Relaxed surfaces of Re3H (P-3m1)

Miller indices refer to the conventional cell with roughly a = 2.8 Å, c = 13.4 Å. A slab's termination, or an adsorbate's site, needn't be the most stable one. Unless it was free, the lattice is the bulk crystal's, which may come from another functional.

A (0001) slab (4 H and 12 Re atoms), relaxed in r2SCAN with the first 6 atoms held:
16
Lattice="2.811 0 0 0 4.8687 0 0 0 27.9184" pbc="T T F"
H 0 0 11.807
H 1.405 2.434 11.807
Re 1.405 0.811 12.964
Re 0 3.246 12.964
Re 0 1.623 15.091
Re 1.405 4.057 15.091
H 0 0.001 7.483
Re 1.405 0.857 8.451
Re 0 3.2 8.487
Re 0 1.623 10.547
Re 1.405 4.059 10.516
Re 1.405 0.814 17.405
Re 0 3.247 17.431
Re 0 1.568 19.507
Re 1.405 4.109 19.466
H 1.405 2.438 20.435

A (0001) slab (2 H and 6 Re atoms), relaxed in r2SCAN with the first 2 atoms held:
8
Lattice="2.811 0 0 -1.4055 2.4344 0 0 0 26.7002" pbc="T T F"
Re 1.405 0.811 11.746
Re 0 1.623 13.873
Re 1.405 0.811 7.27
Re 0 1.623 9.316
H 0 0 10.551
Re 1.405 0.811 16.205
Re 0 1.623 18.293
H 0 0 19.294
